Relaxed structures: In0.625Al0.0625Ga0.3125As0.625P0.375/InAs0.375P0.625 on InP(110)

Each layer is strained to the substrate's lattice, and an alloy is one quasirandom cell.

Bulk In0.625Al0.0625Ga0.3125As0.625P0.375, strained in its (110) plane (1 Al, 10 As, 5 Ga, 10 In and 6 P atoms), relaxed in r2SCAN+rVV10:
32
Lattice="8.3226 0 0 0 11.77 0 0 0 8.2287" pbc="T T T"
As 2.172 4.392 0.92
P 6.251 10.261 0.921
In 4.238 0.027 0.995
In 8.228 0.098 0.994
As 6.162 4.279 1.029
Ga 4.207 5.811 0.983
In 8.291 5.856 0.986
As 2.056 10.384 1.034
As 4.178 7.233 2.998
P 8.197 1.534 3.092
In 2.067 2.875 3.079
Ga 6.252 2.903 3.145
As 8.316 7.367 3.111
In 2.125 8.863 3.144
In 6.207 8.898 3.092
As 4.278 1.428 3.198
P 6.255 4.223 5.142
In 8.289 0.047 5.18
As 2.064 4.339 5.241
In 4.242 5.779 5.176
In 8.236 5.808 5.18
P 2.183 10.445 5.151
Ga 4.197 11.748 5.188
P 6.14 10.329 5.253
As 4.174 1.542 7.097
Ga 6.262 2.924 7.145
P 8.309 1.642 7.196
Ga 2.062 2.894 7.194
As 8.2 7.487 7.167
In 2.118 8.858 7.154
Al 6.21 8.916 7.197
As 4.29 7.356 7.277

A superlattice of the two layers (2 Al, 32 As, 10 Ga, 52 In and 32 P atoms), relaxed in r2SCAN:
128
Lattice="8.3226 0 0 0 11.77 0 0 0 33.4728" pbc="T T T"
In 4.223 0.035 0.985
In 8.248 0.074 1.016
As 2.178 4.453 1.014
Ga 4.19 5.868 0.991
In 8.302 5.889 0.981
As 2.066 10.35 1.012
P 6.246 10.298 1.005
As 6.153 4.375 1.167
As 4.178 7.284 3.012
P 8.201 1.558 3.095
In 2.069 2.898 3.128
As 8.315 7.413 3.108
As 4.275 1.447 3.199
Ga 6.251 2.93 3.204
In 2.127 8.903 3.173
In 6.204 8.937 3.157
Ga 4.194 0.014 5.207
In 8.29 0.085 5.197
P 6.256 4.25 5.19
In 4.242 5.808 5.18
In 8.237 5.842 5.179
P 2.18 10.483 5.177
As 2.063 4.372 5.278
P 6.141 10.373 5.301
As 4.172 1.574 7.124
P 8.311 1.671 7.221
Ga 2.06 2.928 7.23
Ga 6.263 2.953 7.187
As 8.198 7.514 7.182
In 2.118 8.886 7.176
Al 6.212 8.949 7.23
As 4.294 7.388 7.284
In 8.232 0.12 9.243
As 2.173 4.43 9.179
Ga 4.207 5.849 9.224
In 8.292 5.893 9.244
P 6.253 10.285 9.185
In 4.237 0.052 9.251
As 6.162 4.319 9.287
As 2.059 10.402 9.293
As 4.178 7.254 11.246
P 8.2 1.577 11.328
In 2.07 2.913 11.337
Ga 6.256 2.941 11.395
As 8.318 7.383 11.389
In 2.127 8.887 11.411
In 6.21 8.917 11.353
As 4.28 1.466 11.45
Ga 4.202 0.022 13.444
In 8.288 0.089 13.406
P 6.261 4.232 13.408
In 4.242 5.789 13.417
P 2.179 10.498 13.4
As 2.063 4.346 13.521
In 8.24 5.829 13.471
P 6.152 10.378 13.49
As 4.173 1.541 15.395
Ga 6.279 2.929 15.411
As 4.282 7.472 15.425
In 2.1 8.923 15.406
Al 6.22 8.965 15.423
P 8.308 1.605 15.471
Ga 2.041 2.875 15.46
As 8.201 7.522 15.456
P 6.246 4.332 17.353
As 2.075 4.367 17.408
P 6.244 10.232 17.422
In 4.221 5.871 17.509
In 8.259 5.889 17.515
P 2.07 10.305 17.523
In 4.177 11.72 17.487
In 8.299 11.751 17.459
In 6.243 2.986 19.522
As 4.182 1.418 19.638
As 8.298 1.412 19.638
In 2.076 2.936 19.596
P 4.175 7.327 19.611
P 8.305 7.324 19.625
In 2.074 8.778 19.563
In 6.243 8.823 19.578
As 6.239 4.393 21.736
P 6.239 10.215 21.737
As 2.08 4.4 21.754
In 4.164 5.956 21.77
In 8.316 5.951 21.772
As 2.081 10.223 21.756
In 4.21 11.731 21.802
In 8.272 11.727 21.806
P 4.177 1.409 23.891
P 8.305 1.408 23.896
In 2.08 2.85 23.864
In 6.24 2.901 23.904
P 4.176 7.336 23.909
P 8.306 7.342 23.897
In 2.081 8.764 23.924
In 6.24 8.81 23.87
As 2.079 4.392 25.979
P 6.242 4.389 25.979
In 4.208 5.9 26.017
In 8.275 5.9 25.993
P 2.081 10.245 25.984
P 6.241 10.236 25.984
In 4.165 11.695 25.957
In 8.318 11.695 25.967
As 4.178 1.392 28.119
As 8.306 1.382 28.141
In 2.079 2.916 28.126
In 6.243 2.965 28.082
P 4.177 7.349 28.132
P 8.307 7.356 28.089
In 2.083 8.791 28.071
In 6.24 8.839 28.127
In 8.319 5.965 30.222
As 2.082 4.419 30.251
As 6.241 4.415 30.259
In 4.166 5.97 30.29
As 2.09 10.201 30.282
P 6.236 10.205 30.296
In 4.207 11.721 30.3
In 8.279 11.715 30.336
P 4.179 1.447 32.354
P 8.308 1.476 32.378
In 2.096 2.899 32.373
In 6.229 2.934 32.42
P 8.304 7.328 32.365
In 2.1 8.719 32.444
In 6.228 8.785 32.424
P 4.188 7.246 32.515
